Relaxed structures: Fm-3m TiC(100) on Fm-3m Rb2O(100)

5 cells of TiC(100) on 2 of Rb2O(100), with [031] along [001]; the film is strained by −2.0% and −2.0% in the plane and +1.1% along its normal. The learned potential PET-MAD placed the film on the substrate, for up to three pairs of terminations. DFT then relaxed up to 6 Å on each side of the interface, with the rest of the substrate held and the rest of the film rigid, and the same atoms of each slab alone.

The interface (30 C, 12 O, 24 Rb and 30 Ti atoms), relaxed in r2SCAN+rVV10:
96
Lattice="4.7417 4.7417 0 -4.7417 4.7417 0 0 0 48" pbc="T T F"
Rb -2.354 4.761 7.095
Rb 2.387 4.761 7.095
O -2.378 2.385 8.571
O 2.364 2.385 8.571
Rb -0.005 2.374 9.947
Rb -0.005 7.116 9.947
Rb -2.375 4.746 10.401
Rb 2.367 4.746 10.401
O -0.006 4.745 11.938
O 4.735 4.745 11.938
Rb 0 2.371 13.585
Rb -2.371 4.742 13.585
Rb 2.371 4.742 13.585
Rb 0 7.113 13.585
O -2.371 2.371 15.262
O 2.371 2.371 15.262
Rb 0 2.371 16.938
Rb -2.371 4.742 16.938
Rb 2.371 4.742 16.938
Rb 0 7.113 16.938
O 0 0 18.615
O 0 4.742 18.615
Rb 0 2.371 20.291
Rb -2.371 4.742 20.291
Rb 2.371 4.742 20.291
Rb 0 7.113 20.291
O -2.37 2.377 21.905
O 2.37 2.376 21.903
Rb 0.002 2.399 23.485
Rb -0.003 7.125 23.488
Rb -2.378 4.76 23.87
Rb 2.384 4.763 23.87
O 0.005 4.765 25.102
O 0.005 0.017 25.169
Rb 0.006 2.368 26.766
Rb 0.046 7.167 26.781
C 0.234 1.518 29.944
C 2.13 7.205 29.932
C -0.714 8.15 29.944
C 1.18 4.356 29.954
C -1.661 5.312 29.957
Ti 2.132 2.463 30.1
Ti -0.716 3.416 30.104
Ti -3.558 4.362 30.083
Ti 3.077 5.306 30.079
Ti 0.234 6.251 30.111
Ti 0.233 1.513 32.221
C 2.131 2.463 32.176
C -0.716 3.411 32.177
C -3.56 4.36 32.17
Ti 1.185 4.359 32.225
Ti -1.665 5.308 32.225
C 3.079 5.308 32.169
C 0.235 6.257 32.179
Ti 2.131 7.205 32.224
Ti -0.713 8.155 32.222
C 0.234 1.515 34.358
Ti 2.131 2.463 34.38
Ti -0.714 3.411 34.381
Ti -3.56 4.36 34.38
C 1.183 4.36 34.359
C -1.663 5.309 34.36
Ti 3.079 5.308 34.38
Ti 0.234 6.257 34.381
C 2.131 7.205 34.358
C -0.714 8.154 34.358
Ti 0.233 1.516 36.546
Ti 1.182 4.361 36.546
Ti -1.663 5.309 36.546
Ti 2.13 7.206 36.546
Ti -0.715 8.154 36.546
C 2.132 2.462 36.558
C -0.713 3.411 36.558
C -3.558 4.359 36.558
C 3.08 5.307 36.558
C 0.235 6.256 36.558
C 0.233 1.514 38.73
Ti 2.132 2.465 38.709
Ti -0.713 3.413 38.709
Ti -3.558 4.362 38.709
C 1.181 4.359 38.73
C -1.664 5.308 38.73
Ti 3.08 5.31 38.709
Ti 0.235 6.258 38.709
C 2.129 7.204 38.73
C -0.716 8.152 38.73
Ti 0.233 1.516 40.822
Ti 1.182 4.361 40.822
Ti -1.663 5.309 40.822
Ti 2.13 7.206 40.822
Ti -0.715 8.154 40.822
C 2.131 2.464 40.931
C -0.714 3.412 40.931
C -3.559 4.36 40.931
C 3.079 5.309 40.931
C 0.234 6.257 40.931

The strained slab of Fm-3m TiC(100) alone (30 C and 30 Ti atoms), relaxed in r2SCAN+rVV10:
60
Lattice="4.7417 4.7417 0 -4.7417 4.7417 0 0 0 24" pbc="T T F"
C 0.236 1.515 6.513
C 1.185 4.36 6.513
C -1.661 5.309 6.513
C 2.133 7.205 6.513
C -0.712 8.153 6.513
Ti 2.133 2.463 6.624
Ti -0.712 3.412 6.624
Ti -3.557 4.36 6.624
Ti 3.081 5.309 6.624
Ti 0.236 6.257 6.624
C 2.133 2.463 8.718
C -0.712 3.412 8.718
C -3.557 4.36 8.718
C 3.081 5.308 8.718
C 0.236 6.257 8.718
Ti 0.236 1.515 8.755
Ti 1.185 4.36 8.755
Ti -1.66 5.308 8.755
Ti 2.133 7.205 8.755
Ti -0.712 8.153 8.755
C 0.236 1.514 10.898
Ti 2.133 2.463 10.916
Ti -0.712 3.411 10.916
Ti -3.557 4.359 10.916
C 1.185 4.359 10.898
C -1.66 5.308 10.898
Ti 3.082 5.308 10.916
Ti 0.237 6.256 10.916
C 2.133 7.205 10.898
C -0.712 8.153 10.898
Ti 0.236 1.515 13.085
C 2.135 2.462 13.096
C -0.711 3.41 13.096
C -3.555 4.358 13.096
Ti 1.185 4.36 13.085
Ti -1.661 5.309 13.085
C 3.083 5.306 13.096
C 0.238 6.255 13.096
Ti 2.133 7.205 13.085
Ti -0.712 8.153 13.085
Ti 2.135 2.464 15.248
Ti -0.71 3.413 15.248
Ti -3.555 4.361 15.248
Ti 3.083 5.309 15.248
Ti 0.238 6.258 15.248
C 0.235 1.513 15.269
C 1.184 4.359 15.269
C -1.661 5.307 15.269
C 2.132 7.204 15.269
C -0.713 8.152 15.269
Ti 0.236 1.515 17.361
Ti 1.185 4.36 17.361
Ti -1.66 5.309 17.361
Ti 2.133 7.205 17.361
Ti -0.712 8.153 17.361
C 2.134 2.463 17.47
C -0.711 3.411 17.47
C -3.556 4.36 17.47
C 3.082 5.308 17.47
C 0.237 6.256 17.47
